Relaxed structures: ZrNbSb

One point defect at a time was put into ZrNbSb: Zr-on-Nb antisite; Sb vacancy. The perfect cell has 30 atoms. Its lattice was held, and the atoms relaxed.

ZrNbSb (I4/mmm), relaxed in PBEsol (VASP):
{"group": "I4/mmm", "cell": {"a": 4.072, "c": 14.899}, "sites": [["Nb", "4c", 0, 0.5, 0], ["Sb", "4e", 0, 0, 0.3619], ["Zr", "4e", 0, 0, 0.1666]]}

A neutral Zr-on-Nb antisite in ZrNbSb (I4/mmm), 30-atom cell, relaxed in r2SCAN (VASP):
{"group": "C2/m", "cell": {"a": 13.027, "b": 14.99, "c": 9.211, "beta": 135.0}, "sites": [["Nb", "2b", 0, 0.5, 0], ["Nb", "4i", 0.1023, 0.5, 0.8036], ["Nb", "4i", 0.1043, 0, 0.7971], ["Nb", "4i", 0.1903, 0.5, 0.5941], ["Nb", "4i", 0.1993, 0, 0.5931], ["Sb", "4h", 0, 0.1381, 0.5], ["Sb", "8j", 0.0976, 0.3619, 0.2986], ["Sb", "8j", 0.2, 0.1397, 0.0979], ["Zr", "2a", 0, 0, 0], ["Zr", "4h", 0, 0.3323, 0.5], ["Zr", "8j", 0.1037, 0.1676, 0.3065], ["Zr", "8j", 0.2, 0.3344, 0.1039]]}

A neutral Zr-on-Nb antisite in ZrNbSb (I4/mmm), 30-atom cell, relaxed in PBEsol (VASP):
{"group": "C2/m", "cell": {"a": 12.878, "b": 14.899, "c": 9.106, "beta": 135.0}, "sites": [["Nb", "2b", 0, 0.5, 0], ["Nb", "4i", 0.1019, 0.5, 0.8034], ["Nb", "4i", 0.1045, 0, 0.7977], ["Nb", "4i", 0.1907, 0.5, 0.5949], ["Nb", "4i", 0.1992, 0, 0.5928], ["Sb", "4h", 0, 0.1377, 0.5], ["Sb", "8j", 0.098, 0.3623, 0.2991], ["Sb", "8j", 0.2004, 0.1394, 0.0981], ["Zr", "2a", 0, 0, 0], ["Zr", "4h", 0, 0.3314, 0.5], ["Zr", "8j", 0.1031, 0.1683, 0.3049], ["Zr", "8j", 0.1997, 0.3334, 0.1035]]}

A neutral Sb vacancy in ZrNbSb (I4/mmm), 30-atom cell, relaxed in r2SCAN (VASP):
{"group": "I4", "cell": {"a": 9.211, "c": 14.99}, "sites": [["Nb", "4b", 0, 0.5, 0.2001], ["Nb", "8c", 0.0965, 0.1976, 0.7021], ["Nb", "8c", 0.1042, 0.199, 0.2009], ["Sb", "2a", 0, 0, 0.5621], ["Sb", "8c", 0.0925, 0.695, 0.3396], ["Sb", "8c", 0.0975, 0.7, 0.061], ["Zr", "2a", 0, 0, 0.0282], ["Zr", "2a", 0, 0, 0.3665], ["Zr", "8c", 0.0931, 0.7317, 0.863], ["Zr", "8c", 0.1026, 0.7023, 0.5346]]}

A neutral Sb vacancy in ZrNbSb (I4/mmm), 30-atom cell, relaxed in PBEsol (VASP):
{"group": "I4", "cell": {"a": 9.106, "c": 14.899}, "sites": [["Nb", "4b", 0, 0.5, 0.1999], ["Nb", "8c", 0.0961, 0.1977, 0.7026], ["Nb", "8c", 0.1046, 0.1989, 0.2007], ["Sb", "2a", 0, 0, 0.5632], ["Sb", "8c", 0.0926, 0.6952, 0.3393], ["Sb", "8c", 0.0971, 0.6999, 0.0611], ["Zr", "2a", 0, 0, 0.0268], ["Zr", "2a", 0, 0, 0.3675], ["Zr", "8c", 0.0959, 0.7257, 0.8635], ["Zr", "8c", 0.102, 0.7035, 0.5339]]}
